Relaxed structures from a DFT study of the coincidence interface of Cu(111) with Ta-terminated trigonal Ta2N(0001)

They can include metastable forms and reference structures, such as a clean host or a free molecule. Learned potentials proposed many of the starting structures, and made any amorphous part.

A slab (Cu50N18Ta36), relaxed in r2SCAN with the first 18 atoms held:
104
Lattice="8.849 2.1896 0 -6.3207 6.5687 0 0 0 28.6951" pbc="T T F"
N -0.421 1.685 21.482
N 2.529 2.415 21.482
N 5.478 3.145 21.482
N -2.528 3.875 21.482
N 0.422 4.604 21.482
N 3.372 5.334 21.482
N -4.635 6.064 21.482
N -1.685 6.794 21.482
N 1.265 7.524 21.482
Ta 1.265 1.198 22.697
Ta 4.214 1.928 22.697
Ta 7.164 2.658 22.697
Ta -0.842 3.388 22.697
Ta 2.107 4.118 22.697
Ta 5.057 4.848 22.697
Ta -2.949 5.578 22.697
Ta 0 6.307 22.697
Ta 2.95 7.037 22.697
Cu 0.003 2.412 6.975
Cu 2.529 2.415 6.985
Cu 5.058 2.413 6.97
Cu 7.587 2.412 6.972
Cu -3.799 4.603 6.961
Cu -1.261 4.612 6.961
Cu 1.266 4.606 6.97
Cu 3.789 4.603 6.975
Cu 6.326 4.599 6.961
Cu -5.058 6.794 6.97
Cu -2.527 6.798 6.975
Cu 0.002 6.797 6.972
Cu 2.526 6.794 6.972
Cu -1.249 1.674 9.012
Cu 1.27 1.674 9.027
Cu 3.8 1.696 9.027
Cu 6.329 1.697 9.02
Cu -2.528 3.875 8.967
Cu 0.004 3.878 9.002
Cu 2.516 3.875 9.027
Cu 5.059 3.87 9.002
Cu -3.797 6.065 9.002
Cu -1.261 6.083 9.012
Cu 1.251 6.065 9.02
Cu 3.776 6.057 9.012
Cu 2.535 8.241 9.02
Cu -1.284 3.144 11.017
Cu -2.517 5.317 11.017
Cu 5.066 5.352 11.017
Cu 0.015 0.907 11.102
Cu 2.587 0.949 11.078
Cu 1.23 3.098 11.078
Cu 3.769 3.198 11.078
Cu 6.319 3.192 11.088
Cu -5.014 5.313 11.088
Cu -0.039 5.308 11.088
Cu 2.479 5.346 11.102
Cu 1.265 7.524 11.071
Cu -1.229 7.561 11.102
Cu -0.294 2.37 13.1
Cu 7.436 2.397 13.138
Cu 4.991 2.556 13.135
Cu -2.528 3.875 13.076
Cu 1.176 4.476 13.135
Cu 3.901 4.882 13.1
Cu -2.341 6.561 13.1
Cu 0.091 6.673 13.138
Cu -4.901 6.781 13.135
Cu 2.588 6.933 13.138
Cu 2.529 2.415 13.167
Ta -4.203 4.394 15.133
Ta 6.709 4.354 15.133
Ta -1.241 5.066 15.133
Ta 2.938 0.73 15.31
Ta 0.865 2.903 15.31
Ta 3.783 3.611 15.31
Ta 1.698 5.812 15.303
Ta -6.319 6.566 15.303
Ta -0.435 8.004 15.303
N -0.467 1.708 16.542
N -2.528 3.875 16.492
N 3.414 5.363 16.542
N -1.682 6.743 16.542
N 2.529 2.415 16.616
N 5.491 3.17 16.558
N 0.393 4.603 16.558
N -4.619 6.04 16.558
N 1.265 7.524 16.562
Ta 1.262 1.196 17.847
Ta 4.218 1.927 17.847
Ta 7.163 2.663 17.839
Ta -0.85 3.389 17.829
Ta 2.106 4.122 17.847
Ta 5.062 4.854 17.829
Ta -2.947 5.57 17.829
Ta -0.003 6.303 17.839
Ta 2.956 7.036 17.839
Ta 0.844 2.903 20.202
Ta 3.794 3.63 20.202
Ta 6.743 4.362 20.208
Ta -1.265 5.091 20.208
Ta 1.686 5.82 20.208
Ta 4.636 6.55 20.208
Ta -3.372 7.28 20.202
Ta -0.422 8.011 20.208
Ta 2.529 8.741 20.208

A slab (Cu51N18Ta36), relaxed in r2SCAN with the first 18 atoms held:
105
Lattice="8.849 2.1896 0 -6.3207 6.5687 0 0 0 28.6951" pbc="T T F"
N -0.425 1.699 21.482
N 2.525 2.429 21.482
N 5.474 3.158 21.482
N -2.532 3.888 21.482
N 0.418 4.618 21.482
N 3.368 5.348 21.482
N -4.639 6.078 21.482
N -1.689 6.808 21.482
N 1.261 7.538 21.482
Ta 1.261 1.212 22.697
Ta 4.21 1.942 22.697
Ta 7.16 2.672 22.697
Ta -0.846 3.402 22.697
Ta 2.103 4.132 22.697
Ta 5.053 4.861 22.697
Ta -2.953 5.591 22.697
Ta -0.004 6.321 22.697
Ta 2.946 7.051 22.697
Cu -1.266 2.187 6.927
Cu 1.26 2.194 6.916
Cu 3.784 2.183 6.893
Cu 6.31 2.181 6.916
Cu -2.527 4.372 6.937
Cu -0.004 4.381 6.937
Cu 2.525 4.38 6.893
Cu 5.057 4.372 6.893
Cu -3.795 6.562 6.927
Cu -1.273 6.561 6.937
Cu 1.258 6.565 6.927
Cu 3.796 6.561 6.916
Cu 2.525 8.754 6.922
Cu 3.789 3.645 8.928
Cu 0.007 1.469 8.953
Cu 2.514 1.459 8.952
Cu 5.011 1.455 8.959
Cu -1.256 3.646 8.993
Cu 6.32 3.634 8.952
Cu 1.281 3.681 8.959
Cu -5.054 5.819 8.953
Cu -2.537 5.824 8.993
Cu -0.011 5.844 8.993
Cu 2.533 5.842 8.952
Cu 5.074 5.799 8.959
Cu 1.244 8.026 8.953
Cu 1.247 0.672 10.995
Cu 2.558 2.905 11
Cu 5.045 2.95 11
Cu 7.635 2.931 10.995
Cu 0.11 2.962 11.01
Cu -3.812 4.983 11.01
Cu 3.763 5.081 11
Cu 2.485 7.333 10.995
Cu -0.1 7.369 11.01
Cu -2.456 2.858 11.067
Cu -1.268 5.105 11.06
Cu 1.272 5.199 11.067
Cu -2.619 7.257 11.067
Cu 1.579 1.88 13.066
Cu -0.805 2.186 13.08
Cu 3.973 2.194 13.114
Cu 6.422 2.614 13.066
Cu -2.444 4.235 13.137
Cu 2.44 4.212 13.114
Cu 0.074 4.521 13.137
Cu 4.954 4.53 13.114
Cu -4.027 6.163 13.08
Cu 3.365 6.441 13.066
Cu -1.433 6.559 13.137
Cu 1.028 6.965 13.08
Ta 2.525 8.754 15.022
Ta 2.966 0.74 15.259
Ta 0.807 2.937 15.264
Ta 3.789 3.645 15.322
Ta -4.183 4.392 15.264
Ta 6.716 4.384 15.259
Ta -1.268 5.105 15.323
Ta 1.685 5.81 15.259
Ta -0.428 7.986 15.264
N -0.423 1.654 16.506
N -4.678 6.098 16.506
N 1.298 7.562 16.506
N 2.502 2.422 16.556
N 5.492 3.143 16.556
N -2.53 3.883 16.592
N 0.421 4.622 16.592
N 3.373 5.371 16.556
N -1.694 6.809 16.592
Ta 1.252 1.208 17.824
Ta 4.21 1.943 17.845
Ta 7.168 2.667 17.824
Ta -0.848 3.396 17.845
Ta 2.104 4.132 17.845
Ta 5.053 4.861 17.845
Ta -2.958 5.596 17.845
Ta 0.003 6.323 17.845
Ta 2.946 7.061 17.824
Ta 0.839 2.915 20.204
Ta 3.789 3.645 20.209
Ta 6.739 4.374 20.205
Ta -1.268 5.105 20.202
Ta 1.682 5.836 20.205
Ta 4.632 6.564 20.204
Ta -3.375 7.294 20.205
Ta -0.425 8.024 20.204
Ta 2.525 8.754 20.208

A slab (Cu51N18Ta36), relaxed in r2SCAN with the first 18 atoms held:
105
Lattice="8.849 2.1896 0 -6.3207 6.5687 0 0 0 28.6951" pbc="T T F"
N -0.424 1.699 21.482
N 2.526 2.428 21.482
N 5.476 3.158 21.482
N -2.531 3.888 21.482
N 0.419 4.618 21.482
N 3.369 5.348 21.482
N -4.637 6.078 21.482
N -1.688 6.808 21.482
N 1.262 7.537 21.482
Ta 1.262 1.212 22.697
Ta 4.212 1.942 22.697
Ta 7.161 2.672 22.697
Ta -0.845 3.402 22.697
Ta 2.105 4.131 22.697
Ta 5.054 4.861 22.697
Ta -2.952 5.591 22.697
Ta -0.002 6.321 22.697
Ta 2.947 7.051 22.697
Cu 0.074 0.258 6.805
Cu -1.19 2.466 6.841
Cu 1.351 2.454 6.822
Cu 3.88 2.46 6.833
Cu 6.391 2.457 6.849
Cu 2.605 4.64 6.84
Cu 5.131 4.659 6.845
Cu -3.701 6.825 6.845
Cu 3.871 6.819 6.849
Cu -2.456 4.642 6.921
Cu 0.07 4.64 6.903
Cu -1.188 6.826 6.906
Cu 1.333 6.818 6.866
Cu 0.086 1.726 8.829
Cu 2.633 1.73 8.847
Cu -4.97 6.079 8.838
Cu 5.12 1.729 8.919
Cu 1.359 3.919 8.905
Cu 3.884 3.933 8.888
Cu 6.383 3.931 8.873
Cu 2.61 6.083 8.889
Cu 1.324 8.283 8.86
Cu -3.71 3.929 8.976
Cu -1.184 3.905 8.959
Cu -2.467 6.088 8.972
Cu 0.064 6.094 8.971
Cu 1.385 0.955 10.789
Cu 7.665 3.205 10.844
Cu 2.598 7.541 10.847
Cu 2.663 3.162 10.936
Cu -2.42 3.138 11.014
Cu 0.177 3.189 10.963
Cu 5.135 3.213 10.967
Cu -1.218 5.324 11.036
Cu 1.369 5.41 11.029
Cu 3.886 5.388 10.984
Cu -2.492 7.511 10.982
Cu -0.003 7.598 10.989
Cu 0.114 0.258 12.714
Cu -3.821 6.285 12.753
Cu 1.679 2.084 12.984
Cu -0.843 2.463 13.049
Cu 6.499 2.72 13.047
Cu 4.065 2.307 13.062
Cu -2.421 4.37 13.128
Cu 2.541 4.405 13.081
Cu 0.163 4.668 13.114
Cu 5.007 4.658 13.106
Cu -1.368 6.663 13.111
Cu 3.428 6.662 13.051
Cu 1.079 7.04 13.08
Ta 0.814 2.946 15.244
Ta -3.355 7.294 15.166
Ta 2.503 8.729 15.179
Ta 3.785 3.638 15.299
Ta -4.171 4.39 15.255
Ta 6.718 4.393 15.274
Ta -1.257 5.119 15.301
Ta 1.678 5.81 15.274
Ta -0.431 8.003 15.257
N -0.418 1.682 16.529
N 2.511 2.404 16.532
N 3.382 5.364 16.55
N -4.642 6.097 16.52
N 5.479 3.148 16.556
N -2.524 3.893 16.585
N 0.421 4.618 16.59
N -1.709 6.819 16.57
N 1.27 7.543 16.551
Ta 1.261 1.21 17.819
Ta 4.207 1.945 17.838
Ta 7.164 2.671 17.83
Ta -0.844 3.397 17.846
Ta 2.107 4.131 17.841
Ta 5.053 4.861 17.844
Ta -2.958 5.599 17.84
Ta 0.004 6.324 17.848
Ta 2.953 7.053 17.829
Ta 0.842 2.915 20.204
Ta 3.79 3.645 20.206
Ta 6.741 4.374 20.205
Ta -1.267 5.105 20.204
Ta 1.683 5.835 20.202
Ta 4.632 6.565 20.204
Ta -3.375 7.294 20.206
Ta -0.424 8.024 20.204
Ta 2.526 8.754 20.202

A slab (Cu52N18Ta36), relaxed in r2SCAN with the first 18 atoms held:
106
Lattice="8.849 2.1896 0 -6.3207 6.5687 0 0 0 28.6951" pbc="T T F"
N 1.26 1.232 21.482
N 4.21 1.962 21.482
N 7.159 2.691 21.482
N -0.847 3.421 21.482
N 2.103 4.151 21.482
N 5.052 4.881 21.482
N -2.954 5.611 21.482
N -0.004 6.341 21.482
N 2.945 7.071 21.482
Ta -0.426 1.718 22.697
Ta 2.524 2.448 22.697
Ta 5.474 3.178 22.697
Ta -2.533 3.908 22.697
Ta 0.417 4.638 22.697
Ta 3.367 5.368 22.697
Ta -4.639 6.097 22.697
Ta -1.69 6.827 22.697
Ta 1.26 7.557 22.697
Cu -0.004 0.015 6.774
Cu -1.274 2.215 6.81
Cu 1.266 2.212 6.792
Cu 3.795 2.207 6.794
Cu 6.307 2.207 6.792
Cu 2.523 4.388 6.794
Cu 5.047 4.399 6.794
Cu -3.785 6.584 6.81
Cu 1.254 6.574 6.81
Cu 3.791 6.575 6.792
Cu -2.53 4.397 6.861
Cu -0.007 4.395 6.861
Cu -1.267 6.581 6.861
Cu 0.008 1.492 8.802
Cu 2.541 1.49 8.829
Cu 3.788 3.665 8.848
Cu 6.296 3.672 8.829
Cu -5.052 5.836 8.802
Cu 2.528 5.832 8.829
Cu 1.239 8.046 8.802
Cu 5.03 1.483 8.877
Cu -1.265 3.663 8.918
Cu 1.278 3.68 8.877
Cu 5.056 5.831 8.877
Cu -2.536 5.852 8.918
Cu -0.004 5.858 8.918
Cu 1.301 0.718 10.791
Cu 7.584 2.984 10.791
Cu 2.48 7.292 10.791
Cu 2.56 2.927 10.938
Cu 0.093 2.961 10.931
Cu 5.041 2.97 10.938
Cu -3.823 5.027 10.931
Cu 3.763 5.097 10.938
Cu -0.075 7.385 10.931
Cu -2.49 2.902 10.991
Cu -1.268 5.124 10.994
Cu 1.267 5.178 10.991
Cu -2.583 7.294 10.991
Cu -0.004 0.015 12.663
Cu 1.536 1.914 12.995
Cu -0.902 2.295 13.032
Cu 6.43 2.59 12.995
Cu -3.902 6.222 13.032
Cu 3.398 6.49 12.995
Cu 0.999 6.857 13.032
Cu 3.963 2.2 13.081
Cu 2.433 4.245 13.081
Cu -2.459 4.278 13.091
Cu 0.06 4.516 13.091
Cu 4.969 4.548 13.081
Cu -1.406 6.579 13.091
Ta -0.004 0.015 15.154
Ta 5.873 1.462 15.25
Ta 0.838 2.961 15.25
Ta -4.195 4.382 15.25
Ta 2.954 0.79 15.256
Ta 3.788 3.665 15.279
Ta 6.694 4.38 15.256
Ta -1.268 5.124 15.308
Ta 1.716 5.824 15.256
N 1.243 1.225 16.531
N 7.174 2.68 16.531
N -0.854 3.402 16.55
N -2.967 5.627 16.55
N 0.016 6.344 16.55
N 2.948 7.089 16.531
N 4.217 1.967 16.582
N 2.104 4.142 16.582
N 5.043 4.885 16.582
Ta -0.427 1.714 17.826
Ta 2.519 2.446 17.844
Ta 5.478 3.175 17.844
Ta -2.531 3.91 17.842
Ta 0.415 4.638 17.842
Ta 3.367 5.373 17.844
Ta -4.642 6.101 17.826
Ta -1.689 6.825 17.842
Ta 1.264 7.558 17.826
Ta -0.004 0.015 20.204
Ta 2.946 0.745 20.204
Ta 5.896 1.476 20.204
Ta -2.111 2.206 20.204
Ta 0.839 2.933 20.204
Ta 3.788 3.665 20.205
Ta -4.219 4.395 20.204
Ta -1.268 5.124 20.206
Ta 1.681 5.854 20.204

A periodic cell (Cu91N18Ta36), relaxed in r2SCAN with the first 31 atoms held:
145
Lattice="8.849 2.1896 0 -6.3207 6.5687 0 0 0 24.4581" pbc="T T T"
Cu 0.286 0.521 1.147
Cu 1.648 2.766 1.105
Cu 4.098 3.134 1.147
Cu 0.532 4.939 1.065
Cu -1.865 5.095 1.147
Cu -4.491 5.151 1.105
Cu 3.034 5.288 1.065
Cu -3.374 7.295 1.064
Cu 1.481 7.28 1.065
Cu -0.959 7.401 1.105
Cu -0.792 2.679 1.316
Cu 6.506 2.988 1.316
Cu 5.654 5.271 1.316
N 2.53 2.434 22.046
N 0.416 4.615 22.036
N 3.373 5.349 22.036
N -4.645 6.081 22.046
N -1.687 6.802 22.046
N 1.258 7.543 22.036
N -0.434 1.718 22.081
N 5.496 3.159 22.081
N -2.542 3.872 22.081
Ta 1.273 1.219 23.338
Ta 4.21 1.93 23.338
Ta 2.097 4.141 23.343
Ta -2.964 5.6 23.338
Ta 0.007 6.324 23.343
Ta 2.943 7.042 23.343
Ta 7.208 2.641 23.394
Ta -0.842 3.46 23.394
Ta 5.002 4.837 23.394
Cu 2.96 2.181 3.211
Cu 1.738 4.362 3.175
Cu 0.379 6.524 3.175
Cu -4.64 6.58 3.211
Cu -2.122 6.557 3.211
Cu 2.93 6.62 3.175
Cu 0.465 2.137 3.3
Cu 5.409 2.171 3.3
Cu 7.938 2.175 3.252
Cu -0.804 4.325 3.252
Cu -3.355 4.441 3.3
Cu 4.234 4.438 3.252
Cu 6.739 4.376 3.375
Cu 4.201 1.442 5.32
Cu -0.832 1.45 5.341
Cu 1.7 1.456 5.32
Cu 2.951 3.646 5.29
Cu 5.463 3.638 5.341
Cu -2.111 3.661 5.341
Cu 0.436 3.652 5.308
Cu -0.848 5.832 5.29
Cu 1.682 5.836 5.263
Cu 4.197 5.848 5.308
Cu -3.382 5.851 5.32
Cu 0.415 8.007 5.308
Cu 2.944 8.029 5.29
Cu 0.418 0.722 7.373
Cu -0.847 2.923 7.373
Cu 1.678 2.925 7.372
Cu 4.207 2.919 7.373
Cu 6.745 2.914 7.373
Cu -4.644 5.098 7.372
Cu -2.106 5.108 7.373
Cu 0.422 5.114 7.377
Cu 2.938 5.105 7.377
Cu 5.47 5.102 7.373
Cu -3.374 7.295 7.376
Cu -0.836 7.295 7.372
Cu 1.687 7.288 7.377
Cu 0.401 2.192 9.419
Cu 2.953 2.205 9.405
Cu 5.488 2.198 9.419
Cu 7.982 2.185 9.448
Cu -3.37 4.359 9.419
Cu -0.835 4.358 9.448
Cu 4.22 4.395 9.448
Cu 6.739 4.376 9.435
Cu -4.658 6.562 9.405
Cu -2.097 6.551 9.405
Cu 1.686 4.379 9.476
Cu 0.419 6.561 9.476
Cu 2.943 6.567 9.476
Cu 4.25 1.433 11.391
Cu 1.683 1.502 11.391
Cu -3.414 5.813 11.391
Cu -0.858 1.487 11.514
Cu -2.13 3.62 11.514
Cu 5.508 3.642 11.514
Cu 3.042 3.68 11.513
Cu -0.864 5.736 11.513
Cu 2.869 8.091 11.513
Cu 0.465 3.613 11.569
Cu 1.682 5.836 11.58
Cu 4.216 5.893 11.569
Cu 0.366 8.002 11.569
Cu -3.374 7.295 13.259
Cu 0.518 1.12 13.588
Cu 4.502 2.633 13.588
Cu 2.07 2.998 13.616
Cu -2.501 4.995 13.588
Cu -4.903 5.4 13.616
Cu -0.969 6.919 13.616
Cu 6.904 2.921 13.654
Cu -0.932 3.057 13.654
Cu 0.496 4.968 13.683
Cu 5.396 4.961 13.654
Cu 3.028 5.242 13.683
Cu 1.524 7.297 13.683
Ta -3.374 7.295 15.742
Ta 5.925 1.477 15.839
Ta 0.808 2.931 15.839
Ta 3.76 3.671 15.831
Ta -1.231 5.119 15.831
Ta 4.635 6.531 15.839
Ta 2.519 8.717 15.831
Ta 6.739 4.376 15.871
Ta 1.682 5.836 15.875
N -0.418 1.683 17.134
N 2.523 2.413 17.115
N 5.457 3.162 17.134
N -2.52 3.904 17.134
N -4.623 6.085 17.115
N -1.701 6.819 17.115
N 0.42 4.617 17.166
N 3.369 5.352 17.166
N 1.259 7.538 17.166
Ta 1.264 1.21 18.405
Ta 4.206 1.942 18.405
Ta 7.159 2.676 18.422
Ta -0.848 3.4 18.422
Ta 2.105 4.127 18.425
Ta 5.057 4.863 18.422
Ta -2.952 5.597 18.405
Ta -0.009 6.324 18.425
Ta 2.951 7.056 18.425
Ta -0.003 0.004 20.775
Ta 5.894 1.461 20.774
Ta 0.836 2.912 20.774
Ta 3.795 3.642 20.775
Ta 6.739 4.376 20.796
Ta -1.273 5.103 20.775
Ta 1.682 5.836 20.766
Ta 4.637 6.565 20.774
Ta -3.374 7.295 20.768

A periodic cell (Cu90N18Ta36), relaxed in r2SCAN with the first 31 atoms held:
144
Lattice="8.849 2.1896 0 -6.3207 6.5687 0 0 0 24.4581" pbc="T T T"
Cu 0.285 0.519 1.147
Cu 1.646 2.764 1.105
Cu 4.097 3.132 1.147
Cu 0.531 4.937 1.065
Cu -4.492 5.149 1.105
Cu -1.867 5.093 1.147
Cu 3.033 5.286 1.065
Cu -3.375 7.293 1.064
Cu 1.48 7.278 1.065
Cu -0.96 7.399 1.105
Cu -0.793 2.677 1.316
Cu 6.505 2.986 1.316
Cu 5.652 5.269 1.316
N 2.529 2.432 22.046
N 0.415 4.613 22.036
N 3.372 5.347 22.036
N -4.646 6.079 22.046
N -1.689 6.8 22.046
N 1.257 7.541 22.036
N -0.436 1.716 22.081
N 5.494 3.157 22.081
N -2.544 3.87 22.081
Ta 1.272 1.218 23.338
Ta 4.209 1.928 23.338
Ta 2.095 4.139 23.343
Ta -2.966 5.598 23.338
Ta 0.006 6.322 23.343
Ta 2.942 7.04 23.343
Ta 7.207 2.639 23.394
Ta -0.843 3.458 23.394
Ta 5 4.835 23.394
Cu 2.957 2.178 3.224
Cu 1.736 4.36 3.184
Cu 0.377 6.523 3.184
Cu -4.64 6.577 3.224
Cu -2.123 6.556 3.224
Cu 2.93 6.618 3.184
Cu 0.461 2.134 3.314
Cu 5.408 2.171 3.314
Cu 7.937 2.173 3.264
Cu -0.805 4.324 3.264
Cu -3.354 4.438 3.314
Cu 4.232 4.436 3.264
Cu 6.738 4.374 3.39
Cu 4.198 1.442 5.35
Cu 1.698 1.451 5.35
Cu 0.436 3.646 5.329
Cu 2.949 3.643 5.312
Cu -0.851 5.831 5.312
Cu 1.681 5.834 5.275
Cu 4.198 5.849 5.329
Cu -3.381 5.85 5.35
Cu 0.41 8.006 5.329
Cu 2.945 8.028 5.312
Cu -0.835 1.444 5.368
Cu 5.459 3.639 5.368
Cu -2.108 3.66 5.368
Cu 0.418 0.715 7.416
Cu -0.841 2.913 7.406
Cu 1.68 2.917 7.411
Cu 4.2 2.919 7.416
Cu 6.733 2.909 7.406
Cu -4.642 5.102 7.411
Cu -2.103 5.11 7.416
Cu 0.423 5.109 7.395
Cu 2.938 5.106 7.395
Cu 5.471 5.11 7.406
Cu -3.375 7.293 7.428
Cu -0.844 7.293 7.411
Cu 1.683 7.286 7.395
Cu 0.42 2.173 9.479
Cu 2.95 2.196 9.481
Cu 5.462 2.188 9.479
Cu 7.967 2.177 9.477
Cu -0.823 4.347 9.477
Cu -3.367 4.382 9.479
Cu 1.69 4.376 9.495
Cu 4.221 4.408 9.477
Cu 6.738 4.374 9.466
Cu -4.652 6.562 9.481
Cu -2.104 6.553 9.481
Cu 0.414 6.555 9.495
Cu 2.939 6.571 9.495
Cu 4.197 1.403 11.535
Cu -0.855 1.484 11.54
Cu 1.732 1.47 11.535
Cu -2.133 3.623 11.54
Cu 5.502 3.636 11.54
Cu 3.051 3.689 11.545
Cu -0.861 5.72 11.545
Cu -3.414 5.87 11.535
Cu 2.854 8.092 11.545
Cu 0.489 3.59 11.6
Cu 1.681 5.834 11.586
Cu 4.22 5.923 11.6
Cu 0.334 7.988 11.6
Cu 0.524 1.151 13.619
Cu 4.525 2.608 13.619
Cu 2.14 2.922 13.632
Cu -2.534 4.984 13.619
Cu -4.876 5.497 13.632
Cu -1.07 6.892 13.632
Cu 6.919 2.92 13.663
Cu -0.943 3.068 13.663
Cu 5.388 4.944 13.663
Cu 0.504 4.965 13.686
Cu 3.022 5.249 13.686
Cu 1.518 7.287 13.686
Ta -3.375 7.293 15.594
Ta 5.916 1.469 15.82
Ta 0.815 2.925 15.82
Ta 3.759 3.666 15.824
Ta -1.235 5.118 15.824
Ta 4.633 6.539 15.82
Ta 2.519 8.717 15.824
Ta 6.738 4.374 15.874
Ta 1.681 5.834 15.88
N -0.412 1.683 17.122
N 2.526 2.386 17.073
N 5.454 3.153 17.122
N -2.526 3.907 17.122
N -4.605 6.1 17.073
N -1.727 6.825 17.073
N 0.419 4.612 17.157
N 3.37 5.352 17.157
N 1.254 7.537 17.157
Ta 1.268 1.207 18.389
Ta 4.201 1.937 18.389
Ta 7.157 2.673 18.413
Ta -0.847 3.398 18.413
Ta 2.103 4.125 18.412
Ta 5.055 4.862 18.413
Ta -2.954 5.6 18.389
Ta -0.01 6.323 18.412
Ta 2.95 7.054 18.412
Ta 5.893 1.46 20.77
Ta 8.845 2.191 20.77
Ta 0.834 2.91 20.77
Ta 3.794 3.64 20.77
Ta 6.738 4.374 20.793
Ta -1.275 5.101 20.77
Ta 1.681 5.834 20.76
Ta 4.636 6.562 20.77
Ta -3.375 7.293 20.767

A periodic cell (Cu90N18Ta36), relaxed in r2SCAN with the first 31 atoms held:
144
Lattice="8.849 2.1896 0 -6.3207 6.5687 0 0 0 24.4581" pbc="T T T"
Cu 0.284 0.52 1.147
Cu 1.645 2.766 1.105
Cu 4.096 3.133 1.147
Cu 0.53 4.938 1.065
Cu -1.868 5.094 1.147
Cu -4.493 5.151 1.105
Cu 3.032 5.288 1.065
Cu -3.376 7.295 1.064
Cu 1.479 7.28 1.065
Cu -0.961 7.4 1.105
Cu -0.794 2.678 1.316
Cu 6.504 2.988 1.316
Cu 5.651 5.271 1.316
N 2.528 2.434 22.046
N 0.414 4.614 22.036
N 3.371 5.349 22.036
N -4.647 6.081 22.046
N -1.689 6.802 22.046
N 1.256 7.543 22.036
N -0.437 1.718 22.081
N 5.494 3.158 22.081
N -2.545 3.871 22.081
Ta 1.271 1.219 23.338
Ta 4.208 1.929 23.338
Ta 2.095 4.14 23.343
Ta -2.966 5.6 23.338
Ta 0.005 6.324 23.343
Ta 2.941 7.042 23.343
Ta 7.206 2.64 23.394
Ta -0.844 3.46 23.394
Ta 4.999 4.837 23.394
Cu 2.9 2.265 3.235
Cu 1.682 4.449 3.195
Cu -2.176 6.639 3.215
Cu 0.326 6.611 3.186
Cu -4.694 6.667 3.221
Cu 2.879 6.706 3.175
Cu 0.408 2.229 3.334
Cu 5.348 2.257 3.314
Cu 7.887 2.264 3.272
Cu -0.858 4.406 3.266
Cu -3.407 4.519 3.297
Cu 4.175 4.518 3.26
Cu -2.165 2.266 3.392
Cu 0.337 3.803 5.333
Cu 2.851 3.798 5.317
Cu -3.482 6.001 5.333
Cu -0.948 5.987 5.302
Cu 1.586 5.994 5.277
Cu 4.099 6 5.318
Cu 0.312 8.166 5.339
Cu 2.845 8.184 5.316
Cu -0.933 1.602 5.386
Cu 1.601 1.604 5.362
Cu 4.098 1.594 5.351
Cu -2.213 3.81 5.36
Cu 5.361 3.791 5.373
Cu 0.278 0.937 7.429
Cu 2.802 0.94 7.426
Cu -0.994 3.142 7.407
Cu 1.533 3.135 7.408
Cu 4.06 3.132 7.418
Cu 6.599 3.133 7.43
Cu -4.786 5.323 7.405
Cu -2.249 5.334 7.394
Cu 0.282 5.331 7.387
Cu 2.795 5.325 7.399
Cu 5.321 5.33 7.413
Cu -0.978 7.511 7.413
Cu 1.546 7.511 7.409
Cu -2.309 2.479 9.483
Cu 0.195 2.466 9.471
Cu 2.74 2.478 9.466
Cu 5.295 2.465 9.483
Cu 7.804 2.459 9.512
Cu -3.544 4.685 9.47
Cu -1.025 4.661 9.462
Cu 1.503 4.653 9.489
Cu 4.023 4.669 9.488
Cu -4.836 6.846 9.494
Cu 0.255 6.826 9.501
Cu 2.765 6.849 9.506
Cu -2.285 6.852 9.467
Cu 1.378 1.847 11.514
Cu 3.941 1.833 11.487
Cu -2.313 4.001 11.547
Cu 0.192 4.01 11.54
Cu 5.241 3.96 11.547
Cu -1.11 6.162 11.542
Cu 4.083 6.241 11.544
Cu 6.476 1.709 11.583
Cu -1.152 1.797 11.589
Cu 2.781 4.001 11.595
Cu 1.516 6.138 11.638
Cu -3.605 6.273 11.567
Cu 2.698 8.392 11.591
Cu 2.486 1.88 13.622
Cu 6.287 3.048 13.641
Cu 1.474 4.015 13.648
Cu 5.44 5.307 13.625
Cu -1.572 7.693 13.619
Cu 0.022 1.338 13.676
Cu -0.988 3.498 13.684
Cu -2.53 5.454 13.65
Cu 3.096 5.75 13.666
Cu -4.855 5.915 13.7
Cu -0.007 5.85 13.69
Cu 1.491 7.707 13.699
Ta 3.842 3.589 15.604
Ta -2.048 2.137 15.825
Ta 0.885 2.823 15.827
Ta 1.715 5.789 15.842
Ta 4.659 6.523 15.817
Ta -3.326 7.208 15.798
Ta -0.339 7.981 15.835
Ta -1.221 5.051 15.883
Ta 2.57 8.695 15.879
N 2.597 2.397 17.072
N 5.476 3.129 17.078
N -2.512 3.833 17.124
N 0.468 4.551 17.129
N 3.414 5.259 17.083
N -1.654 6.783 17.122
N -0.394 1.653 17.154
N -4.599 6.036 17.15
N 1.299 7.49 17.165
Ta 1.297 1.174 18.408
Ta 4.239 1.911 18.387
Ta 7.185 2.636 18.413
Ta -0.816 3.361 18.416
Ta 2.142 4.086 18.397
Ta 5.077 4.818 18.393
Ta -2.923 5.551 18.411
Ta 0.025 6.278 18.416
Ta 2.976 7.007 18.415
Ta 0.838 2.907 20.771
Ta 3.797 3.635 20.775
Ta 6.741 4.37 20.791
Ta -1.27 5.098 20.775
Ta 1.686 5.829 20.762
Ta 4.641 6.558 20.772
Ta -3.37 7.29 20.764
Ta -0.422 8.024 20.769
Ta 2.53 8.755 20.77
